Relaxed structures: Si0.9375Ge0.0625/Si0.34375Ge0.65625 on Si0.9375Ge0.0625(001)

Each layer is strained to the substrate's lattice, and an alloy is one quasirandom cell.

Bulk Si0.34375Ge0.65625, strained in its (001) plane (21 Ge and 11 Si atoms), relaxed in r2SCAN+rVV10:
32
Lattice="7.7004 0 0 0 7.7004 0 0 0 11.3175" pbc="T T T"
Ge 3.88 3.864 0.729
Ge 7.671 3.868 0.723
Ge 0.004 7.685 0.702
Ge 3.846 7.689 0.706
Ge 5.782 7.675 2.15
Ge 1.922 3.876 2.155
Si 5.779 3.877 2.153
Ge 1.918 7.674 2.152
Si 5.781 5.751 3.539
Ge 1.895 1.918 3.585
Ge 5.806 1.953 3.56
Si 1.921 5.781 3.561
Ge 3.855 5.797 4.934
Ge 3.856 1.902 4.992
Si 7.695 1.928 5.012
Ge 7.697 5.771 4.956
Si 7.673 0.007 6.359
Si 0.022 3.842 6.365
Ge 3.825 3.866 6.388
Si 3.878 7.683 6.38
Ge 1.921 7.673 7.746
Si 5.78 7.672 7.747
Si 1.895 3.877 7.768
Ge 5.806 3.876 7.771
Ge 5.778 1.893 9.156
Ge 1.921 1.951 9.161
Si 1.916 5.752 9.157
Si 5.782 5.802 9.154
Ge 3.852 5.771 10.548
Ge 3.853 1.931 10.605
Ge 7.697 1.926 10.611
Ge 7.697 5.776 10.554

A superlattice of the two layers (35 Ge and 61 Si atoms), relaxed in r2SCAN:
96
Lattice="7.7004 0 0 0 7.7004 0 0 0 33.3059" pbc="T T T"
Si 7.693 0.014 0.694
Si 7.697 3.835 0.701
Si 3.853 3.858 0.721
Si 3.857 7.69 0.716
Si 1.922 3.852 2.051
Si 5.777 3.852 2.064
Si 1.921 7.698 2.051
Si 5.779 7.697 2.064
Si 1.925 1.928 3.402
Si 5.776 1.925 3.415
Si 1.922 5.771 3.407
Si 5.778 5.774 3.42
Si 0.005 1.928 4.759
Si 3.845 1.928 4.764
Si 0.005 5.772 4.769
Si 3.845 5.771 4.765
Si 0.025 0.005 6.103
Si 3.825 0 6.108
Si 0.002 3.844 6.123
Si 3.849 3.85 6.129
Si 1.921 0.004 7.482
Ge 5.779 0.004 7.482
Si 1.922 3.846 7.483
Si 5.779 3.845 7.483
Si 1.924 1.925 8.847
Si 1.901 5.775 8.826
Si 5.8 5.751 8.848
Si 5.776 1.948 8.869
Si 0.005 1.928 10.212
Si 3.845 1.928 10.212
Si 0.005 5.772 10.212
Ge 3.845 5.772 10.213
Si 0.002 0.001 11.567
Si 3.849 0.025 11.587
Si 0.005 3.849 11.571
Si 3.845 3.825 11.591
Si 1.922 0.006 12.937
Si 5.779 0.006 12.927
Si 1.922 3.845 12.935
Si 5.778 3.845 12.925
Si 1.921 1.931 14.3
Si 5.78 1.927 14.288
Si 1.928 5.771 14.284
Si 5.773 5.775 14.271
Si 3.856 1.931 15.638
Si 7.696 1.933 15.642
Si 3.856 5.771 15.632
Si 7.696 5.769 15.618
Ge 3.853 0 17.025
Ge 7.675 3.86 17.043
Ge 7.698 7.693 17.008
Ge 3.877 3.852 17.05
Ge 1.922 3.87 18.486
Si 5.78 3.87 18.476
Ge 1.916 7.68 18.469
Ge 5.785 7.681 18.476
Ge 1.893 1.916 19.915
Ge 5.808 1.954 19.891
Si 1.921 5.784 19.88
Si 5.782 5.75 19.858
Ge 3.856 1.901 21.32
Si 7.696 1.928 21.342
Ge 3.855 5.798 21.254
Ge 7.697 5.772 21.278
Si 7.673 0.006 22.685
Si 0.023 3.843 22.691
Ge 3.825 3.868 22.713
Si 3.879 7.681 22.705
Si 1.894 3.878 24.094
Ge 5.807 3.877 24.096
Ge 1.921 7.673 24.071
Si 5.78 7.671 24.072
Ge 5.779 1.892 25.482
Ge 1.92 1.952 25.487
Si 1.916 5.752 25.482
Si 5.783 5.803 25.479
Ge 3.853 1.931 26.932
Ge 7.696 1.925 26.94
Ge 3.852 5.772 26.872
Ge 7.697 5.777 26.881
Ge 3.882 3.867 28.372
Ge 7.669 3.869 28.369
Ge 0.006 7.684 28.353
Ge 3.844 7.687 28.351
Ge 1.923 3.879 29.796
Si 5.778 3.88 29.802
Ge 1.922 7.671 29.808
Ge 5.778 7.672 29.796
Ge 1.898 1.928 31.228
Ge 5.802 1.952 31.201
Si 1.927 5.771 31.216
Si 5.774 5.752 31.192
Ge 3.857 1.928 32.645
Si 7.693 1.929 32.645
Ge 3.856 5.771 32.604
Ge 7.695 5.77 32.603
